Relaxed structures from a DFT study of Al on Rh's site in Rh (Fm-3m)

They can include metastable forms and reference structures, such as a clean host or a free molecule. Learned potentials proposed many of the starting structures, and made any amorphous part.

A periodic cell (AlRh215), relaxed in r2SCAN:
216
Lattice="0 11.4064 11.4064 11.4064 0 11.4064 11.4064 11.4064 0" pbc="T T T"
Al 0 0 0
Rh 1.895 1.895 0
Rh 3.812 3.812 0
Rh 5.703 5.703 0
Rh 7.594 7.594 0
Rh 9.512 9.512 0
Rh 1.895 0 1.895
Rh 0 1.895 1.895
Rh 3.799 1.901 1.901
Rh 1.901 3.799 1.901
Rh 5.705 3.802 1.903
Rh 3.802 5.705 1.903
Rh 7.604 5.702 1.903
Rh 5.702 7.604 1.903
Rh 9.505 7.607 1.901
Rh 7.607 9.505 1.901
Rh 11.406 9.512 1.895
Rh 9.512 11.406 1.895
Rh 3.812 0 3.812
Rh 1.901 1.901 3.799
Rh 5.705 1.903 3.802
Rh 0 3.812 3.812
Rh 3.8 3.8 3.8
Rh 7.604 3.803 3.803
Rh 1.903 5.705 3.802
Rh 5.703 5.703 3.803
Rh 9.504 5.702 3.802
Rh 3.803 7.604 3.803
Rh 7.607 7.607 3.8
Rh 11.406 7.594 3.812
Rh 5.702 9.504 3.802
Rh 9.505 9.505 3.799
Rh 7.594 11.406 3.812
Rh 11.406 11.406 3.795
Rh 5.703 0 5.703
Rh 3.802 1.903 5.705
Rh 7.604 1.903 5.702
Rh 1.903 3.802 5.705
Rh 5.703 3.803 5.703
Rh 9.504 3.802 5.702
Rh 0 5.703 5.703
Rh 3.803 5.703 5.703
Rh 7.604 5.703 5.703
Rh 11.406 5.703 5.703
Rh 1.903 7.604 5.702
Rh 5.703 7.604 5.703
Rh 9.504 7.604 5.705
Rh 13.309 7.604 5.705
Rh 3.802 9.504 5.702
Rh 7.604 9.504 5.705
Rh 11.406 9.506 5.7
Rh 15.209 9.504 5.705
Rh 5.703 11.406 5.703
Rh 9.506 11.406 5.7
Rh 13.307 11.406 5.7
Rh 7.604 13.309 5.705
Rh 11.406 13.307 5.7
Rh 9.504 15.209 5.705
Rh 7.594 0 7.594
Rh 5.702 1.903 7.604
Rh 9.505 1.901 7.607
Rh 3.803 3.803 7.604
Rh 7.607 3.8 7.607
Rh 11.406 3.812 7.594
Rh 1.903 5.702 7.604
Rh 5.703 5.703 7.604
Rh 9.504 5.705 7.604
Rh 13.309 5.705 7.604
Rh 0 7.594 7.594
Rh 3.8 7.607 7.607
Rh 7.604 7.604 7.604
Rh 11.406 7.606 7.606
Rh 15.209 7.604 7.604
Rh 1.901 9.505 7.607
Rh 5.705 9.504 7.604
Rh 9.506 9.506 7.604
Rh 13.307 9.506 7.604
Rh 17.108 9.504 7.604
Rh 3.812 11.406 7.594
Rh 7.606 11.406 7.606
Rh 11.406 11.406 7.604
Rh 15.207 11.406 7.606
Rh 5.705 13.309 7.604
Rh 9.506 13.307 7.604
Rh 13.307 13.307 7.604
Rh 7.604 15.209 7.604
Rh 11.406 15.207 7.606
Rh 9.504 17.108 7.604
Rh 9.512 0 9.512
Rh 7.607 1.901 9.505
Rh 11.406 1.895 9.512
Rh 5.702 3.802 9.504
Rh 9.505 3.799 9.505
Rh 3.802 5.702 9.504
Rh 7.604 5.705 9.504
Rh 11.406 5.7 9.506
Rh 15.209 5.705 9.504
Rh 1.901 7.607 9.505
Rh 5.705 7.604 9.504
Rh 9.506 7.604 9.506
Rh 13.307 7.604 9.506
Rh 17.108 7.604 9.504
Rh 0 9.512 9.512
Rh 3.799 9.505 9.505
Rh 7.604 9.506 9.506
Rh 11.406 9.505 9.505
Rh 15.209 9.506 9.506
Rh 1.895 11.406 9.512
Rh 5.7 11.406 9.506
Rh 9.505 11.406 9.505
Rh 13.307 11.406 9.505
Rh 17.113 11.406 9.506
Rh 7.604 13.307 9.506
Rh 11.406 13.307 9.505
Rh 15.209 13.307 9.506
Rh 5.705 15.209 9.504
Rh 9.506 15.209 9.506
Rh 13.307 15.209 9.506
Rh 7.604 17.108 9.504
Rh 11.406 17.113 9.506
Rh 9.512 1.895 11.406
Rh 7.594 3.812 11.406
Rh 11.406 3.795 11.406
Rh 5.703 5.703 11.406
Rh 9.506 5.7 11.406
Rh 13.307 5.7 11.406
Rh 3.812 7.594 11.406
Rh 7.606 7.606 11.406
Rh 11.406 7.604 11.406
Rh 15.207 7.606 11.406
Rh 1.895 9.512 11.406
Rh 5.7 9.506 11.406
Rh 9.505 9.505 11.406
Rh 13.307 9.505 11.406
Rh 17.113 9.506 11.406
Rh 3.795 11.406 11.406
Rh 7.604 11.406 11.406
Rh 11.406 11.406 11.406
Rh 15.209 11.406 11.406
Rh 19.018 11.406 11.406
Rh 5.7 13.307 11.406
Rh 9.505 13.307 11.406
Rh 13.307 13.307 11.406
Rh 17.113 13.307 11.406
Rh 7.606 15.207 11.406
Rh 11.406 15.209 11.406
Rh 15.207 15.207 11.406
Rh 9.506 17.113 11.406
Rh 13.307 17.113 11.406
Rh 11.406 19.018 11.406
Rh 7.604 5.705 13.309
Rh 11.406 5.7 13.307
Rh 5.705 7.604 13.309
Rh 9.506 7.604 13.307
Rh 13.307 7.604 13.307
Rh 7.604 9.506 13.307
Rh 11.406 9.505 13.307
Rh 15.209 9.506 13.307
Rh 5.7 11.406 13.307
Rh 9.505 11.406 13.307
Rh 13.307 11.406 13.307
Rh 17.113 11.406 13.307
Rh 7.604 13.307 13.307
Rh 11.406 13.307 13.307
Rh 15.209 13.307 13.307
Rh 19.013 13.308 13.308
Rh 9.506 15.209 13.307
Rh 13.307 15.209 13.307
Rh 17.108 15.209 13.309
Rh 20.911 15.206 13.308
Rh 11.406 17.113 13.307
Rh 15.209 17.108 13.309
Rh 13.308 19.013 13.308
Rh 15.206 20.911 13.308
Rh 9.504 5.705 15.209
Rh 7.604 7.604 15.209
Rh 11.406 7.606 15.207
Rh 5.705 9.504 15.209
Rh 9.506 9.506 15.209
Rh 13.307 9.506 15.209
Rh 7.606 11.406 15.207
Rh 11.406 11.406 15.209
Rh 15.207 11.406 15.207
Rh 9.506 13.307 15.209
Rh 13.307 13.307 15.209
Rh 17.108 13.309 15.209
Rh 20.911 13.308 15.206
Rh 11.406 15.207 15.207
Rh 15.209 15.209 15.209
Rh 19.013 15.206 15.206
Rh 13.309 17.108 15.209
Rh 17.11 17.11 15.209
Rh 15.206 19.013 15.206
Rh 13.308 20.911 15.206
Rh 9.504 7.604 17.108
Rh 7.604 9.504 17.108
Rh 11.406 9.506 17.113
Rh 9.506 11.406 17.113
Rh 13.307 11.406 17.113
Rh 11.406 13.307 17.113
Rh 15.209 13.309 17.108
Rh 13.309 15.209 17.108
Rh 17.11 15.209 17.11
Rh 15.209 17.11 17.11
Rh 19.01 17.11 17.11
Rh 17.11 19.01 17.11
Rh 11.406 11.406 19.018
Rh 13.308 13.308 19.013
Rh 15.206 15.206 19.013
Rh 17.11 17.11 19.01
Rh 19.013 19.013 19.013
Rh 20.911 20.911 19.013
Rh 15.206 13.308 20.911
Rh 13.308 15.206 20.911
Rh 20.911 19.013 20.911
Rh 19.013 20.911 20.911
